Relaxed structures: In2Se3-tet on PtTeSe

In the stack, the two sheets are strained by up to about 3% to share a cell.

The stack (In24Pt13Se49Te13), relaxed in r2SCAN+rVV10:
99
Lattice="13.8948 0 0 6.9474 12.0332 0 0 0 26.8513" pbc="T T F"
Te 2.137 0.612 7.009
Te 12.301 1.545 7.009
Te 8.553 2.469 7.004
Te 4.804 3.392 7.007
Te 14.967 4.32 7.015
Te 11.226 5.249 7.012
Te 7.475 6.177 7.007
Te 17.628 7.102 7.014
Te 13.893 8.019 7.018
Te 10.148 8.944 7.011
Te 6.41 9.878 7.009
Te 16.569 10.801 7.011
Te 12.824 11.714 7.008
Pt 0.002 0.001 8.423
Pt 10.16 0.929 8.41
Pt 6.412 1.847 8.403
Pt 2.67 2.772 8.418
Pt 12.829 3.706 8.419
Pt 9.083 4.632 8.407
Pt 5.337 5.556 8.411
Pt 15.495 6.478 8.427
Pt 11.755 7.407 8.424
Pt 8.01 8.333 8.417
Pt 18.168 9.259 8.421
Pt 14.432 10.179 8.419
Pt 10.687 11.102 8.417
Se 8.032 0.313 9.699
Se 4.281 1.218 9.707
Se 14.429 2.158 9.724
Se 10.688 3.1 9.703
Se 6.94 4.008 9.688
Se 3.201 4.923 9.718
Se 13.356 5.866 9.727
Se 9.604 6.797 9.714
Se 5.868 7.713 9.718
Se 16.038 8.641 9.725
Se 12.294 9.565 9.722
Se 8.549 10.489 9.726
Se 18.712 11.423 9.72
Se 0.308 0.168 13.082
Se 7.246 0.17 13.107
Se 3.78 2.186 13.099
Se 10.73 2.163 13.104
Se 7.264 4.184 13.12
Se 14.206 4.179 13.082
Se 3.789 6.195 13.088
Se 10.738 6.18 13.092
Se 7.265 8.194 13.089
Se 14.201 8.192 13.079
Se 10.726 10.2 13.085
Se 17.674 10.194 13.086
In 4.933 0.17 14.347
In 11.892 0.161 14.344
In 1.461 2.175 14.342
In 4.936 4.186 14.349
In 11.893 4.18 14.343
In 8.422 6.194 14.349
In 15.361 6.187 14.337
In 4.944 8.193 14.342
In 11.891 8.194 14.339
In 8.416 10.2 14.342
In 15.363 10.19 14.342
In 8.417 2.171 14.354
Se 4.939 0.171 16.858
Se 11.89 0.167 16.856
Se 1.467 2.175 16.854
Se 8.416 2.174 16.862
Se 4.942 4.183 16.859
Se 11.891 4.179 16.855
Se 8.418 6.188 16.859
Se 15.364 6.187 16.85
Se 4.944 8.193 16.854
Se 11.889 8.192 16.852
Se 8.416 10.198 16.854
Se 15.362 10.196 16.854
In 2.628 0.17 18.542
In 9.576 0.17 18.542
In 6.101 2.175 18.543
In 13.049 2.175 18.542
In 2.628 4.181 18.542
In 9.575 4.181 18.543
In 6.101 6.187 18.543
In 13.049 6.187 18.542
In 9.574 8.193 18.542
In 16.523 8.193 18.542
In 6.102 10.198 18.541
In 13.048 10.198 18.542
Se 0.311 0.17 19.866
Se 7.258 0.17 19.865
Se 3.784 2.176 19.865
Se 10.732 2.176 19.865
Se 7.258 4.182 19.865
Se 14.206 4.182 19.865
Se 3.784 6.187 19.865
Se 10.733 6.187 19.865
Se 7.258 8.193 19.866
Se 14.205 8.192 19.864
Se 10.732 10.197 19.865
Se 17.679 10.198 19.865
